Relaxed structures: F-43m YNiSb(110) on Fm-3m KBr(100)

3 cells of YNiSb(110) on 4 of KBr(100), with [001] along [001]; the film is strained by +3.7% and −2.2% in the plane and +0.1% along its normal. The learned potential PET-MAD placed the film on the substrate, for up to three pairs of terminations. DFT then relaxed up to 6 Å on each side of the interface, with the rest of the substrate held and the rest of the film rigid, and the same atoms of each slab alone.

The interface (24 Br, 24 K, 30 Ni, 30 Sb and 30 Y atoms), relaxed in r2SCAN+rVV10:
138
Lattice="4.6282 4.6282 0 -9.2563 9.2563 0 0 0 53.76" pbc="T T F"
Br 0 4.626 7.149
Br -4.628 9.254 7.149
Br 0 9.254 7.149
Br -4.628 13.882 7.149
K -2.313 2.314 7.166
K 2.315 2.314 7.166
K -6.941 6.942 7.166
K -2.313 6.942 7.166
Br 2.309 2.313 10.43
K -4.617 4.636 10.42
K 0.012 4.636 10.42
Br -2.319 6.941 10.43
Br 2.309 6.941 10.43
K -9.245 9.264 10.42
K -4.617 9.264 10.42
Br -2.319 11.569 10.43
Br 0 0 13.701
K -2.314 2.314 13.701
K 2.314 2.314 13.701
Br -4.628 4.628 13.701
Br 0 4.628 13.701
K -6.942 6.942 13.701
K -2.314 6.942 13.701
Br -4.628 9.256 13.701
K 0 0 16.973
Br -2.314 2.314 16.973
Br 2.314 2.314 16.973
K -4.628 4.628 16.973
K 0 4.628 16.973
Br -6.942 6.942 16.973
Br -2.314 6.942 16.973
K -4.628 9.256 16.973
Br 0.115 0.126 20.115
K 2.433 2.442 20.159
Br -0.105 4.552 20.266
K 2.204 6.874 20.276
K -2.18 7.081 20.303
Br -4.705 9.164 20.253
K -2.383 11.474 20.257
Br -4.497 4.766 20.376
K -8.906 9.582 23.224
Br 2.744 2.743 23.348
K -0.157 4.053 23.536
Br 1.956 6.512 23.519
K -5.161 9.123 23.508
Br -2.721 11.247 23.485
K -4.002 5.297 23.815
Br -1.621 7.681 24.208
Y 0.47 6.68 26.345
Y -2.624 9.779 26.35
Y 3.372 3.429 26.393
Sb 1.109 1.165 26.46
Sb -1.871 4.4 26.5
Sb -4.909 7.441 26.501
Ni 0.721 3.876 26.719
Ni -2.266 7.043 26.652
Ni -5.432 10.034 26.713
Ni 4.544 4.599 28.636
Sb 1.934 5.078 28.644
Sb -1.124 8.185 28.625
Sb -4.233 11.246 28.641
Y -0.407 2.723 28.715
Y -3.446 5.864 28.713
Ni 1.498 7.716 28.657
Y -6.587 8.906 28.712
Ni -1.594 10.809 28.657
Sb 1.142 1.197 30.929
Y 3.461 3.515 30.9
Ni 0.762 3.908 30.932
Sb -1.935 4.29 30.928
Y 0.383 6.616 30.896
Ni -2.311 7 30.941
Sb -5.021 7.377 30.928
Y -2.695 9.693 30.895
Ni -5.403 10.073 30.932
Ni -0.01 0.047 33.146
Y -0.386 2.756 33.145
Ni -3.095 3.133 33.146
Sb 1.921 5.06 33.145
Y -3.471 5.842 33.145
Ni -6.181 6.218 33.146
Sb -1.164 8.145 33.145
Y -6.556 8.927 33.145
Sb -4.25 11.231 33.145
Sb 1.15 1.203 35.379
Y 3.471 3.528 35.379
Ni 0.761 3.904 35.38
Sb -1.936 4.288 35.379
Y 0.386 6.613 35.379
Ni -2.324 6.99 35.38
Sb -5.021 7.374 35.379
Y -2.7 9.699 35.379
Ni -5.41 10.075 35.38
Ni -0.01 0.047 37.615
Y -0.386 2.756 37.614
Ni -3.095 3.133 37.615
Sb 1.921 5.06 37.613
Y -3.471 5.842 37.614
Ni -6.181 6.218 37.615
Sb -1.164 8.145 37.613
Y -6.556 8.927 37.614
Sb -4.25 11.231 37.613
Sb 1.15 1.203 39.847
Y 3.471 3.528 39.848
Ni 0.761 3.904 39.849
Sb -1.936 4.288 39.847
Y 0.386 6.613 39.848
Ni -2.324 6.99 39.849
Sb -5.021 7.374 39.847
Y -2.7 9.699 39.848
Ni -5.41 10.075 39.849
Ni -0.01 0.047 42.083
Y -0.386 2.756 42.082
Ni -3.095 3.133 42.083
Sb 1.921 5.06 42.082
Y -3.471 5.842 42.082
Ni -6.181 6.218 42.083
Sb -1.164 8.145 42.082
Y -6.556 8.927 42.082
Sb -4.25 11.231 42.082
Sb 1.162 1.217 44.333
Y 3.464 3.518 44.315
Ni 0.743 3.883 44.329
Sb -1.924 4.302 44.333
Y 0.378 6.603 44.315
Ni -2.342 6.968 44.329
Sb -5.009 7.388 44.333
Y -2.707 9.689 44.315
Ni -5.428 10.054 44.329
Ni -0.025 0.027 46.342
Ni -3.11 3.113 46.342
Ni -6.195 6.198 46.342
Y -0.354 2.787 46.569
Sb 1.982 5.12 46.626
Y -3.44 5.872 46.569
Sb -1.103 8.206 46.626
Y -6.525 8.958 46.569
Sb -4.189 11.291 46.626

The strained slab of F-43m YNiSb(110) alone (30 Ni, 30 Sb and 30 Y atoms), relaxed in r2SCAN+rVV10:
90
Lattice="4.6282 4.6282 0 -9.2563 9.2563 0 0 0 33.6" pbc="T T F"
Sb 1.217 1.272 6.682
Y 3.498 3.554 6.746
Sb -1.868 4.358 6.682
Y 0.413 6.639 6.746
Sb -4.954 7.443 6.682
Y -2.672 9.725 6.746
Ni 0.771 3.912 6.99
Ni -2.314 6.997 6.99
Ni -5.399 10.083 6.99
Y -0.392 2.749 8.976
Ni 4.571 4.626 8.97
Sb 1.944 5.084 8.959
Y -3.477 5.835 8.976
Ni 1.485 7.711 8.97
Sb -1.142 8.17 8.959
Y -6.562 8.92 8.976
Ni -1.6 10.797 8.97
Sb -4.227 11.255 8.959
Sb 1.153 1.209 11.214
Y 3.47 3.525 11.204
Ni 0.769 3.91 11.228
Sb -1.932 4.294 11.214
Y 0.385 6.61 11.204
Ni -2.316 6.995 11.228
Sb -5.018 7.38 11.214
Y -2.701 9.696 11.204
Ni -5.402 10.081 11.228
Ni -0.007 0.051 13.442
Y -0.383 2.76 13.441
Ni -3.093 3.136 13.442
Sb 1.924 5.063 13.441
Y -3.468 5.845 13.441
Ni -6.178 6.221 13.442
Sb -1.161 8.148 13.441
Y -6.554 8.931 13.441
Sb -4.247 11.234 13.441
Sb 1.153 1.206 15.675
Y 3.474 3.531 15.675
Ni 0.764 3.907 15.676
Sb -1.933 4.292 15.675
Y 0.388 6.616 15.675
Ni -2.321 6.993 15.676
Sb -5.018 7.377 15.675
Y -2.697 9.702 15.675
Ni -5.407 10.078 15.676
Ni -0.007 0.051 17.911
Y -0.383 2.76 17.91
Ni -3.093 3.136 17.911
Sb 1.924 5.063 17.909
Y -3.468 5.845 17.91
Ni -6.178 6.221 17.911
Sb -1.161 8.148 17.909
Y -6.554 8.931 17.91
Sb -4.247 11.234 17.909
Sb 1.153 1.206 20.143
Y 3.474 3.531 20.144
Ni 0.764 3.907 20.145
Sb -1.933 4.292 20.143
Y 0.388 6.616 20.144
Ni -2.321 6.993 20.145
Sb -5.018 7.377 20.143
Y -2.697 9.702 20.144
Ni -5.407 10.078 20.145
Ni -0.007 0.051 22.379
Y -0.383 2.76 22.378
Ni -3.093 3.136 22.379
Sb 1.924 5.063 22.378
Y -3.468 5.845 22.378
Ni -6.178 6.221 22.379
Sb -1.161 8.148 22.378
Y -6.554 8.931 22.378
Sb -4.247 11.234 22.378
Sb 1.165 1.22 24.629
Y 3.466 3.521 24.611
Ni 0.746 3.886 24.625
Sb -1.921 4.306 24.629
Y 0.381 6.607 24.611
Ni -2.34 6.972 24.625
Sb -5.006 7.391 24.629
Y -2.704 9.692 24.611
Ni -5.425 10.057 24.625
Ni -0.022 0.031 26.638
Ni -3.107 3.116 26.638
Ni -6.193 6.202 26.638
Y -0.352 2.79 26.865
Sb 1.985 5.124 26.922
Y -3.437 5.876 26.865
Sb -1.101 8.209 26.922
Y -6.523 8.961 26.865
Sb -4.186 11.295 26.922
